Relaxed surfaces of YCu3O4 (Pm-3n)

Miller indices refer to the conventional cell with roughly a = 5.6 Å. A slab's termination, or an adsorbate's site, needn't be the most stable one. Unless it was free, the lattice is the bulk crystal's, which may come from another functional.

A (211) slab with H added as an adsorbate (48 Cu, 1 H, 64 O and 16 Y atoms), relaxed in RPBE with the first 88 atoms held:
129
Lattice="8.0716 0 0 0 19.7713 0 0 0 24.6203" pbc="T T F"
O 6.134 2.311 6.583
O 1.938 7.254 6.583
O 6.134 12.196 6.583
O 1.938 17.139 6.583
Cu 4.973 0.875 6.988
Cu 3.099 5.818 6.988
Cu 4.973 10.761 6.988
Cu 3.099 15.703 6.988
Cu 5.999 4.096 7.432
Cu 2.073 9.038 7.432
Cu 5.999 13.981 7.432
Cu 2.073 18.924 7.432
O 4.005 4.228 7.59
O 8.004 4.151 7.612
O 0.067 9.094 7.612
O 4.067 9.171 7.59
O 8.004 14.037 7.612
O 4.005 14.114 7.59
O 0.067 18.98 7.612
O 4.067 19.057 7.59
Y 7.899 1.631 7.713
Y 0.173 6.574 7.713
Y 7.899 11.516 7.713
Y 0.173 16.459 7.713
Cu 3.117 2.538 7.944
Cu 4.955 7.481 7.944
Cu 3.117 12.424 7.944
Cu 4.955 17.367 7.944
O 2.074 0.968 8.394
O 5.997 5.911 8.394
O 2.074 10.854 8.394
O 5.997 15.797 8.394
O 6.088 0.784 8.891
O 1.983 5.727 8.891
O 6.088 10.67 8.891
O 1.983 15.613 8.891
Cu 1.009 4.119 9.313
Cu 7.063 9.062 9.313
Cu 1.009 14.005 9.313
Cu 7.063 18.948 9.313
Y 4.036 0 9.895
O 0 2.471 9.895
O 4.036 2.471 9.895
Cu 6.054 2.471 9.895
Y 4.036 4.943 9.895
O 0 7.414 9.895
Cu 2.018 7.414 9.895
O 4.036 7.414 9.895
Y 4.036 9.886 9.895
O 0 12.357 9.895
O 4.036 12.357 9.895
Cu 6.054 12.357 9.895
Y 4.036 14.828 9.895
O 0 17.3 9.895
Cu 2.018 17.3 9.895
O 4.036 17.3 9.895
Cu 1.009 0.824 10.478
Cu 7.063 5.767 10.478
Cu 1.009 10.709 10.478
Cu 7.063 15.652 10.478
O 2.018 4.119 11.06
O 6.054 4.119 11.06
O 2.018 9.062 11.06
O 6.054 9.062 11.06
O 2.018 14.005 11.06
O 6.054 14.005 11.06
O 2.018 18.948 11.06
O 6.054 18.948 11.06
Cu 3.027 2.471 11.643
Cu 5.045 7.414 11.643
Cu 3.027 12.357 11.643
Cu 5.045 17.3 11.643
O 0 0.824 12.225
O 4.036 0.824 12.225
Cu 6.054 0.824 12.225
Y 0 3.295 12.225
O 0 5.767 12.225
Cu 2.018 5.767 12.225
O 4.036 5.767 12.225
Y 0 8.238 12.225
O 0 10.709 12.225
O 4.036 10.709 12.225
Cu 6.054 10.709 12.225
Y 0 13.181 12.225
O 0 15.652 12.225
Cu 2.018 15.652 12.225
O 4.036 15.652 12.225
Y 0 18.124 12.225
Cu 4.995 4.149 12.808
Cu 3.1 9.116 12.839
Cu 5.009 14.025 12.822
Cu 3.065 18.981 12.808
O 5.982 2.532 13.225
O 2.113 7.494 13.223
O 2.073 17.362 13.217
O 5.995 12.376 13.3
O 6.033 7.157 13.518
O 1.959 2.343 13.731
O 6.086 17.231 13.664
O 1.957 12.202 13.858
Cu 7.088 5.652 14.091
Cu 7.14 15.698 14.143
Cu 0.913 0.779 14.183
Cu 0.886 10.628 14.199
Y 4.205 1.684 14.415
Y 3.829 6.594 14.418
Y 3.84 16.522 14.417
O 8.022 4.011 14.528
O 3.929 4.145 14.528
O 8.011 8.95 14.517
Y 4.137 11.637 14.451
O 3.918 14.075 14.49
O 8.055 14.054 14.494
O 0.017 18.869 14.535
O 4.099 18.973 14.528
Cu 6.08 9.026 14.562
O 4.181 9.193 14.621
Cu 1.931 4.162 14.696
Cu 1.948 14.108 14.739
Cu 6.099 19.016 14.686
Cu 7.124 2.435 15.143
Cu 0.855 7.359 15.145
Cu 0.927 17.31 15.167
Cu 6.855 13.002 15.435
O 2.042 5.951 15.541
O 5.963 1.014 15.566
O 2.095 15.895 15.594
O 5.477 11.971 16.262
H 5.77 11.421 17.002

A (211) slab with H added as an adsorbate (48 Cu, 1 H, 64 O and 16 Y atoms), relaxed in RPBE with the first 88 atoms held:
129
Lattice="8.0716 0 0 0 19.7713 0 0 0 24.6203" pbc="T T F"
O 6.134 2.311 6.583
O 1.938 7.254 6.583
O 6.134 12.196 6.583
O 1.938 17.139 6.583
Cu 4.973 0.875 6.988
Cu 3.099 5.818 6.988
Cu 4.973 10.761 6.988
Cu 3.099 15.703 6.988
Cu 5.999 4.096 7.432
Cu 2.073 9.038 7.432
Cu 5.999 13.981 7.432
Cu 2.073 18.924 7.432
O 4.005 4.228 7.59
O 8.004 4.151 7.612
O 0.067 9.094 7.612
O 4.067 9.171 7.59
O 8.004 14.037 7.612
O 4.005 14.114 7.59
O 0.067 18.98 7.612
O 4.067 19.057 7.59
Y 7.899 1.631 7.713
Y 0.173 6.574 7.713
Y 7.899 11.516 7.713
Y 0.173 16.459 7.713
Cu 3.117 2.538 7.944
Cu 4.955 7.481 7.944
Cu 3.117 12.424 7.944
Cu 4.955 17.367 7.944
O 2.074 0.968 8.394
O 5.997 5.911 8.394
O 2.074 10.854 8.394
O 5.997 15.797 8.394
O 6.088 0.784 8.891
O 1.983 5.727 8.891
O 6.088 10.67 8.891
O 1.983 15.613 8.891
Cu 1.009 4.119 9.313
Cu 7.063 9.062 9.313
Cu 1.009 14.005 9.313
Cu 7.063 18.948 9.313
Y 4.036 0 9.895
O 0 2.471 9.895
O 4.036 2.471 9.895
Cu 6.054 2.471 9.895
Y 4.036 4.943 9.895
O 0 7.414 9.895
Cu 2.018 7.414 9.895
O 4.036 7.414 9.895
Y 4.036 9.886 9.895
O 0 12.357 9.895
O 4.036 12.357 9.895
Cu 6.054 12.357 9.895
Y 4.036 14.828 9.895
O 0 17.3 9.895
Cu 2.018 17.3 9.895
O 4.036 17.3 9.895
Cu 1.009 0.824 10.478
Cu 7.063 5.767 10.478
Cu 1.009 10.709 10.478
Cu 7.063 15.652 10.478
O 2.018 4.119 11.06
O 6.054 4.119 11.06
O 2.018 9.062 11.06
O 6.054 9.062 11.06
O 2.018 14.005 11.06
O 6.054 14.005 11.06
O 2.018 18.948 11.06
O 6.054 18.948 11.06
Cu 3.027 2.471 11.643
Cu 5.045 7.414 11.643
Cu 3.027 12.357 11.643
Cu 5.045 17.3 11.643
O 0 0.824 12.225
O 4.036 0.824 12.225
Cu 6.054 0.824 12.225
Y 0 3.295 12.225
O 0 5.767 12.225
Cu 2.018 5.767 12.225
O 4.036 5.767 12.225
Y 0 8.238 12.225
O 0 10.709 12.225
O 4.036 10.709 12.225
Cu 6.054 10.709 12.225
Y 0 13.181 12.225
O 0 15.652 12.225
Cu 2.018 15.652 12.225
O 4.036 15.652 12.225
Y 0 18.124 12.225
Cu 5.06 4.152 12.791
Cu 3.076 9.074 12.826
Cu 4.999 14.025 12.801
Cu 3.075 18.96 12.8
O 6.051 2.538 13.217
O 2.092 7.441 13.225
O 5.994 12.411 13.221
O 2.068 17.349 13.212
O 5.988 7.406 13.663
O 1.958 12.229 13.697
O 6.048 17.084 13.675
Cu 7.302 6.03 14.123
Cu 7.111 15.538 14.149
Cu 0.892 10.692 14.166
O 0.463 3.379 14.415
Y 4.198 11.569 14.419
Y 3.812 16.485 14.415
O 4.196 4.173 14.49
Y 3.825 6.485 14.469
O 8.025 9.043 14.498
O 4.066 9.152 14.545
O 8.037 13.879 14.528
O 3.948 13.972 14.508
O 4.112 18.832 14.495
Y 4.312 1.722 14.557
O 8.005 18.568 14.636
Cu 6.037 9.159 14.67
Cu 1.959 13.993 14.691
Cu 6.057 18.819 14.68
Cu 7.34 2.029 15.025
Cu 1.086 0.152 15.146
Cu 7.123 12.315 15.146
Cu 1.142 4.885 15.226
Cu 0.86 17.045 15.247
Cu 0.911 7.632 15.3
H 1.768 2.32 15.351
O 6.018 0.808 15.525
O 2.31 1.519 15.541
O 5.955 10.907 15.578
O 2.104 15.714 15.594
O 2.115 6.314 15.872

A (211) slab with OH added as an adsorbate (48 Cu, 1 H, 65 O and 16 Y atoms), relaxed in RPBE with the first 88 atoms held:
130
Lattice="8.0716 0 0 0 19.7713 0 0 0 24.6203" pbc="T T F"
O 6.134 2.311 6.583
O 1.938 7.254 6.583
O 6.134 12.196 6.583
O 1.938 17.139 6.583
Cu 4.973 0.875 6.988
Cu 3.099 5.818 6.988
Cu 4.973 10.761 6.988
Cu 3.099 15.703 6.988
Cu 5.999 4.096 7.432
Cu 2.073 9.038 7.432
Cu 5.999 13.981 7.432
Cu 2.073 18.924 7.432
O 4.005 4.228 7.59
O 8.004 4.151 7.612
O 0.067 9.094 7.612
O 4.067 9.171 7.59
O 8.004 14.037 7.612
O 4.005 14.114 7.59
O 0.067 18.98 7.612
O 4.067 19.057 7.59
Y 7.899 1.631 7.713
Y 0.173 6.574 7.713
Y 7.899 11.516 7.713
Y 0.173 16.459 7.713
Cu 3.117 2.538 7.944
Cu 4.955 7.481 7.944
Cu 3.117 12.424 7.944
Cu 4.955 17.367 7.944
O 2.074 0.968 8.394
O 5.997 5.911 8.394
O 2.074 10.854 8.394
O 5.997 15.797 8.394
O 6.088 0.784 8.891
O 1.983 5.727 8.891
O 6.088 10.67 8.891
O 1.983 15.613 8.891
Cu 1.009 4.119 9.313
Cu 7.063 9.062 9.313
Cu 1.009 14.005 9.313
Cu 7.063 18.948 9.313
Y 4.036 0 9.895
O 0 2.471 9.895
O 4.036 2.471 9.895
Cu 6.054 2.471 9.895
Y 4.036 4.943 9.895
O 0 7.414 9.895
Cu 2.018 7.414 9.895
O 4.036 7.414 9.895
Y 4.036 9.886 9.895
O 0 12.357 9.895
O 4.036 12.357 9.895
Cu 6.054 12.357 9.895
Y 4.036 14.828 9.895
O 0 17.3 9.895
Cu 2.018 17.3 9.895
O 4.036 17.3 9.895
Cu 1.009 0.824 10.478
Cu 7.063 5.767 10.478
Cu 1.009 10.709 10.478
Cu 7.063 15.652 10.478
O 2.018 4.119 11.06
O 6.054 4.119 11.06
O 2.018 9.062 11.06
O 6.054 9.062 11.06
O 2.018 14.005 11.06
O 6.054 14.005 11.06
O 2.018 18.948 11.06
O 6.054 18.948 11.06
Cu 3.027 2.471 11.643
Cu 5.045 7.414 11.643
Cu 3.027 12.357 11.643
Cu 5.045 17.3 11.643
O 0 0.824 12.225
O 4.036 0.824 12.225
Cu 6.054 0.824 12.225
Y 0 3.295 12.225
O 0 5.767 12.225
Cu 2.018 5.767 12.225
O 4.036 5.767 12.225
Y 0 8.238 12.225
O 0 10.709 12.225
O 4.036 10.709 12.225
Cu 6.054 10.709 12.225
Y 0 13.181 12.225
O 0 15.652 12.225
Cu 2.018 15.652 12.225
O 4.036 15.652 12.225
Y 0 18.124 12.225
Cu 4.997 4.143 12.806
Cu 3.071 9.083 12.806
Cu 4.971 13.995 12.774
Cu 3.082 18.949 12.804
O 5.994 2.535 13.224
O 2.077 7.472 13.221
O 5.995 12.405 13.214
O 2.067 17.361 13.237
O 6.128 17.336 13.369
O 1.966 2.337 13.723
O 6.104 7.267 13.733
O 1.952 12.188 13.685
Cu 7.121 15.648 14.073
Cu 0.921 0.769 14.171
Cu 7.152 5.703 14.181
Cu 0.92 10.628 14.165
Y 4.219 1.667 14.416
Y 3.853 6.618 14.415
Y 4.218 11.538 14.411
O 8.046 4.016 14.529
O 3.955 4.111 14.522
O 0.029 8.947 14.531
O 4.115 9.04 14.525
O 3.919 13.893 14.474
O 8.064 13.873 14.491
Y 3.993 16.401 14.53
O 0.045 18.844 14.514
O 4.127 18.95 14.496
Cu 1.953 13.99 14.64
Cu 6.121 19.014 14.593
Cu 1.96 4.149 14.691
Cu 6.115 9.083 14.697
Cu 7.144 2.43 15.132
Cu 0.928 7.362 15.138
Cu 7.159 12.294 15.106
Cu 1.006 17.258 15.059
O 5.991 0.996 15.537
O 2.088 5.933 15.545
O 5.99 10.874 15.541
O 2.111 15.78 15.484
O 5.908 15.934 15.649
H 6.03 15.24 16.314

A (211) slab with OH added as an adsorbate (48 Cu, 1 H, 65 O and 16 Y atoms), relaxed in RPBE with the first 88 atoms held:
130
Lattice="8.0716 0 0 0 19.7713 0 0 0 24.6203" pbc="T T F"
O 6.134 2.311 6.583
O 1.938 7.254 6.583
O 6.134 12.196 6.583
O 1.938 17.139 6.583
Cu 4.973 0.875 6.988
Cu 3.099 5.818 6.988
Cu 4.973 10.761 6.988
Cu 3.099 15.703 6.988
Cu 5.999 4.096 7.432
Cu 2.073 9.038 7.432
Cu 5.999 13.981 7.432
Cu 2.073 18.924 7.432
O 4.005 4.228 7.59
O 8.004 4.151 7.612
O 0.067 9.094 7.612
O 4.067 9.171 7.59
O 8.004 14.037 7.612
O 4.005 14.114 7.59
O 0.067 18.98 7.612
O 4.067 19.057 7.59
Y 7.899 1.631 7.713
Y 0.173 6.574 7.713
Y 7.899 11.516 7.713
Y 0.173 16.459 7.713
Cu 3.117 2.538 7.944
Cu 4.955 7.481 7.944
Cu 3.117 12.424 7.944
Cu 4.955 17.367 7.944
O 2.074 0.968 8.394
O 5.997 5.911 8.394
O 2.074 10.854 8.394
O 5.997 15.797 8.394
O 6.088 0.784 8.891
O 1.983 5.727 8.891
O 6.088 10.67 8.891
O 1.983 15.613 8.891
Cu 1.009 4.119 9.313
Cu 7.063 9.062 9.313
Cu 1.009 14.005 9.313
Cu 7.063 18.948 9.313
Y 4.036 0 9.895
O 0 2.471 9.895
O 4.036 2.471 9.895
Cu 6.054 2.471 9.895
Y 4.036 4.943 9.895
O 0 7.414 9.895
Cu 2.018 7.414 9.895
O 4.036 7.414 9.895
Y 4.036 9.886 9.895
O 0 12.357 9.895
O 4.036 12.357 9.895
Cu 6.054 12.357 9.895
Y 4.036 14.828 9.895
O 0 17.3 9.895
Cu 2.018 17.3 9.895
O 4.036 17.3 9.895
Cu 1.009 0.824 10.478
Cu 7.063 5.767 10.478
Cu 1.009 10.709 10.478
Cu 7.063 15.652 10.478
O 2.018 4.119 11.06
O 6.054 4.119 11.06
O 2.018 9.062 11.06
O 6.054 9.062 11.06
O 2.018 14.005 11.06
O 6.054 14.005 11.06
O 2.018 18.948 11.06
O 6.054 18.948 11.06
Cu 3.027 2.471 11.643
Cu 5.045 7.414 11.643
Cu 3.027 12.357 11.643
Cu 5.045 17.3 11.643
O 0 0.824 12.225
O 4.036 0.824 12.225
Cu 6.054 0.824 12.225
Y 0 3.295 12.225
O 0 5.767 12.225
Cu 2.018 5.767 12.225
O 4.036 5.767 12.225
Y 0 8.238 12.225
O 0 10.709 12.225
O 4.036 10.709 12.225
Cu 6.054 10.709 12.225
Y 0 13.181 12.225
O 0 15.652 12.225
Cu 2.018 15.652 12.225
O 4.036 15.652 12.225
Y 0 18.124 12.225
Cu 5.005 4.149 12.808
Cu 3.08 9.086 12.805
Cu 5.007 14.019 12.799
Cu 3.056 18.983 12.831
O 5.999 2.536 13.217
O 2.085 7.475 13.22
O 6.011 12.408 13.216
O 2.053 17.369 13.332
O 6.101 17.26 13.448
O 1.977 2.354 13.709
O 6.118 7.271 13.735
O 2.021 12.192 13.691
Cu 0.917 0.787 14.138
Cu 7.216 15.63 14.074
Cu 7.162 5.707 14.186
Cu 0.955 10.637 14.157
Y 4.231 1.691 14.417
Y 3.862 6.628 14.416
Y 4.253 11.547 14.42
Y 3.916 16.519 14.428
O 8.055 4.02 14.532
O 3.968 4.114 14.527
O 0.048 8.956 14.526
O 4.136 9.048 14.522
O 0.042 13.841 14.483
O 4.014 13.963 14.516
O 0.04 18.884 14.468
O 4.134 18.934 14.525
Cu 2.029 13.991 14.648
Cu 6.126 19.015 14.618
Cu 1.969 4.157 14.692
Cu 6.135 9.087 14.696
Cu 7.156 2.441 15.148
Cu 0.943 7.371 15.136
Cu 7.199 12.28 15.109
Cu 0.929 17.201 15.072
O 5.994 1.016 15.541
O 2.1 5.941 15.548
O 6.022 10.87 15.544
O 2.171 15.759 15.5
O 7.293 16.427 15.911
H 7.609 15.723 16.504

A (110) slab with CH3 added as an adsorbate (1 C, 36 Cu, 3 H, 48 O and 12 Y atoms, net moment 0.4 μB), relaxed in r2SCAN with the first 48 atoms held:
100
Lattice="7.9094 0 0 -0.0126 11.1899 0 0 0 26.1976" pbc="T T F"
Cu 5.926 1.397 5.699
O 7.047 2.797 5.653
Cu 5.923 4.195 5.703
O 4.799 5.592 5.652
Cu 5.92 6.992 5.7
O 7.039 8.392 5.653
Cu 5.916 9.79 5.703
O 4.792 11.187 5.652
Y 3.694 0.003 7.438
Y 0.245 2.794 7.441
O 1.963 4.2 7.438
Y 3.687 5.598 7.438
Y 0.239 8.389 7.442
O 1.957 9.795 7.438
O 1.968 1.396 7.461
O 1.962 6.991 7.461
Cu 3.008 2.804 8.359
Cu 0.92 5.59 8.354
Cu 3.001 8.399 8.359
Cu 0.914 11.185 8.354
O 4.035 1.416 9.285
Cu 5.925 1.394 9.261
O 7.814 1.379 9.283
O 4.037 4.186 9.277
Cu 5.923 4.198 9.253
O 7.81 4.21 9.277
O 4.028 7.011 9.285
Cu 5.918 6.989 9.261
O 7.808 6.974 9.283
O 4.03 9.781 9.277
Cu 5.917 9.793 9.253
O 7.804 9.805 9.277
Cu 2.972 0 10.358
Cu 0.988 2.803 10.358
Cu 2.966 5.595 10.358
Cu 0.982 8.398 10.358
Y 0 0 11.349
O 1.977 1.4 11.349
Y 3.952 2.797 11.349
O 1.974 4.201 11.332
O 5.926 4.195 11.349
Y -0.006 5.595 11.349
O 1.971 6.995 11.349
Y 3.945 8.392 11.349
O 1.967 9.796 11.332
O 5.92 9.79 11.349
O 5.929 1.394 11.366
O 5.923 6.989 11.366
Cu 6.911 2.797 12.342
Cu 4.927 5.587 12.34
Cu 6.908 8.393 12.338
Cu 4.919 11.183 12.331
O 0.026 4.211 13.242
O 0.021 9.814 13.246
O 0.04 1.394 13.279
O 3.914 1.421 13.257
Cu 1.962 4.198 13.348
O 3.896 4.181 13.258
O 0.039 6.987 13.258
O 3.918 7.019 13.268
Cu 1.956 9.799 13.349
O 3.892 9.785 13.28
Cu 1.984 1.4 13.364
Cu 1.982 6.991 13.362
Cu 6.91 0.02 14.205
Cu 4.933 2.798 14.211
Cu 6.924 5.604 14.196
Cu 4.941 8.381 14.211
O 5.872 1.395 15.114
O 5.934 4.208 15.053
O 5.931 6.988 15.091
O 5.931 9.793 15.052
O 1.958 4.177 15.339
O 1.98 9.778 15.348
O 2.02 1.376 15.401
O 1.969 6.969 15.376
Y 0.062 8.369 15.447
Y 3.921 11.149 15.394
Y 0.025 2.771 15.46
Y 3.887 5.588 15.452
Cu 3.068 2.798 16.324
Cu 0.84 5.573 16.377
Cu 3.107 8.383 16.362
Cu 0.871 11.156 16.358
O 7.797 1.345 17.112
O 4.095 4.145 17.082
Cu 5.919 4.172 17.123
O 7.74 4.176 17.108
O 4.115 6.996 17.111
Cu 5.929 6.969 17.129
O 7.745 6.964 17.108
O 4.114 9.804 17.081
Cu 5.942 9.812 17.12
O 7.758 9.777 17.097
Cu 5.996 1.309 17.278
O 4.099 1.368 17.298
H 2.367 1.152 18.437
C 3.453 1.174 18.576
H 3.771 0.219 18.992
H 3.709 2 19.239

A (111) slab (24 Cu, 32 O and 8 Y atoms, net moment 0.5 μB), relaxed in r2SCAN with the first 24 atoms held:
64
Lattice="7.9094 0 0 3.9484 6.8533 0 0 0 27.4278" pbc="T T F"
Cu 4.931 0.568 11.687
Cu 1.974 2.286 11.688
O 3.942 2.298 11.687
O 7.914 2.275 11.678
Cu 4.937 3.998 11.694
O 5.922 5.702 11.706
O 9.874 5.707 11.688
Y 11.851 6.85 12.497
O 1.971 1.139 13.305
O 5.923 1.144 13.288
Cu 6.909 2.848 13.3
O 7.903 4.548 13.307
O 3.931 4.571 13.316
Cu 9.871 4.56 13.306
Cu 6.914 6.278 13.306
Y 3.945 2.28 14.112
Cu 5.928 0 14.919
O 7.897 0.013 14.918
Cu 8.891 1.712 14.925
O 5.92 3.421 14.919
O 9.877 3.416 14.937
Cu 4.924 5.136 14.918
O 7.908 6.843 14.909
Y 7.897 4.564 15.728
Y 3.962 6.84 7.925
O 5.929 0.918 8.317
O 1.788 1.275 8.28
O 4.183 4.655 8.269
Cu 8.788 2.904 8.365
Cu 6.044 4.641 8.363
Cu 8.926 6.165 8.389
O 7.92 4.573 8.501
Y 3.948 2.294 9.281
Cu 3.013 5.11 10.045
Cu 1.972 0.056 10.055
O 3.871 0.104 10.125
Cu 6.871 1.671 10.051
O 5.888 3.304 10.125
O 2.096 3.442 10.113
O 3.955 6.846 10.129
Y 7.903 4.567 10.819
Cu 2.926 0.593 16.502
Cu 5.907 2.24 16.511
O 3.947 2.274 16.503
O 7.85 2.311 16.524
Cu 2.995 4.005 16.527
O 5.953 5.718 16.507
O 9.871 5.663 16.523
Y 3.956 6.851 17.326
O 5.905 0.986 18.036
O 1.864 1.237 18.004
O 4.093 4.613 18.031
O 7.898 4.567 18.015
Cu 8.891 2.949 18.199
Cu 6.018 4.513 18.228
Cu 8.795 6.225 18.212
Y 3.929 2.254 18.943
O 3.749 0.158 19.595
Cu 6.907 1.636 19.626
O 5.87 3.154 19.595
O 2.224 3.501 19.589
Cu 3.018 5.159 19.633
O 11.845 6.846 19.689
Cu 5.854 6.852 19.67
